Relaxed structures: GaSb/GaAs0.25Sb0.75 on InP0.75Sb0.25(001)

Each layer is strained to the substrate's lattice, and an alloy is one quasirandom cell.

Bulk GaAs0.25Sb0.75, strained in its (001) plane (4 As, 16 Ga and 12 Sb atoms), relaxed in r2SCAN+rVV10:
32
Lattice="8.5503 0 0 0 8.5503 0 0 0 11.8962" pbc="T T T"
Ga 0.09 0.1 0.747
Ga 0.005 4.17 0.665
Ga 4.27 4.158 0.695
Ga 4.178 0.114 0.769
As 2.116 0.062 2.203
Sb 6.426 0.052 2.204
Sb 2.119 4.238 2.208
Sb 6.431 4.222 2.207
Ga 2.129 6.521 3.586
Ga 2.05 2.054 3.712
Ga 6.415 6.416 3.664
Ga 6.514 2.131 3.798
As 0.023 2.118 5.179
Sb 4.264 2.121 5.179
Sb 0.014 6.43 5.177
Sb 4.256 6.431 5.173
Ga 0.001 0.11 6.636
Ga 0.017 4.163 6.613
Ga 4.276 0.016 6.718
Ga 4.262 4.259 6.693
Sb 2.121 0.046 8.205
Sb 6.431 0.046 8.206
Sb 2.122 4.223 8.203
Sb 6.43 4.228 8.205
Ga 2.12 6.409 9.64
Ga 6.429 6.427 9.668
Ga 2.138 2.134 9.82
Ga 6.41 2.119 9.84
As 0.017 2.118 11.178
As 4.256 2.12 11.184
Sb 0.017 6.426 11.185
Sb 4.257 6.424 11.181

A superlattice of the two layers (6 As, 48 Ga and 42 Sb atoms), relaxed in r2SCAN:
96
Lattice="8.5503 0 0 0 8.5503 0 0 0 36.3326" pbc="T T T"
Ga 0.004 0.084 0.72
Ga 0.032 4.188 0.678
Ga 4.247 4.286 0.76
Ga 4.276 8.543 0.813
Sb 6.434 4.265 2.239
Sb 2.117 0.011 2.304
Sb 6.438 0.011 2.299
Sb 2.119 4.263 2.295
Ga 2.137 2.139 3.849
Ga 6.415 2.153 3.825
Ga 2.11 6.411 3.821
Ga 6.443 6.398 3.803
Sb 4.28 6.408 5.332
Sb 4.281 2.142 5.371
Sb 8.546 2.142 5.376
Sb 8.547 6.408 5.384
Ga 8.548 0.002 6.914
Ga 0 4.273 6.919
Ga 4.276 4.284 6.901
Ga 4.279 8.542 6.895
Sb 2.141 4.277 8.447
Sb 6.409 4.277 8.447
Sb 2.142 8.549 8.448
Sb 6.409 8.549 8.447
Ga 2.14 2.142 9.99
Ga 6.411 2.139 9.984
Ga 2.138 6.409 9.991
Ga 6.412 6.412 9.985
Sb 4.28 2.144 11.529
Sb 8.546 2.143 11.532
Sb 4.28 6.407 11.526
Sb 8.545 6.408 11.528
Ga 4.276 -0.001 13.052
Ga 4.289 4.277 13.079
Ga 8.536 4.279 13.085
Ga 8.549 8.547 13.064
Sb 2.142 4.281 14.597
Sb 2.143 8.546 14.59
Sb 6.406 8.546 14.598
Sb 6.407 4.281 14.657
Ga 2.137 2.137 16.116
Ga 2.154 6.415 16.138
Ga 6.408 2.107 16.165
Ga 6.396 6.445 16.186
Sb 0.021 2.114 17.674
Sb 4.249 2.115 17.685
Sb 0.023 6.439 17.672
Sb 4.251 6.436 17.734
Ga 0.004 4.281 19.157
Ga 4.269 4.252 19.212
Ga 4.167 0.026 19.304
Ga 0.102 8.547 19.257
As 2.11 0.017 20.735
Sb 6.432 0.012 20.713
Sb 2.111 4.268 20.716
Sb 6.436 4.26 20.711
Ga 2.125 6.509 22.147
Ga 2.045 2.054 22.197
Ga 6.417 6.415 22.215
Ga 6.519 2.131 22.267
As 0.018 2.119 23.674
Sb 4.268 2.122 23.663
Sb 0.011 6.425 23.723
Sb 4.258 6.428 23.713
Ga 0.014 4.15 25.134
Ga 4.276 0.03 25.228
Ga 0 0.12 25.152
Ga 4.264 4.245 25.207
Sb 2.122 0.051 26.718
Sb 6.429 0.054 26.721
Sb 2.123 4.216 26.717
Sb 6.428 4.223 26.723
Ga 2.119 6.408 28.152
Ga 6.43 6.428 28.181
Ga 2.137 2.134 28.335
Ga 6.409 2.12 28.358
As 0.016 2.12 29.693
As 4.254 2.12 29.698
Sb 0.017 6.423 29.701
Sb 4.258 6.424 29.695
Ga 0.004 4.165 31.083
Ga 4.27 4.154 31.104
Ga 0.087 0.105 31.154
Ga 4.18 0.118 31.178
As 2.116 0.071 32.606
Sb 6.425 0.06 32.617
Sb 2.122 4.233 32.621
Sb 6.428 4.212 32.623
Ga 2.131 6.529 33.975
Ga 2.052 2.051 34.136
Ga 6.413 6.418 34.058
Ga 6.518 2.127 34.234
As 0.031 2.114 35.615
Sb 4.261 2.115 35.62
Sb 0.019 6.434 35.558
Sb 4.252 6.44 35.561
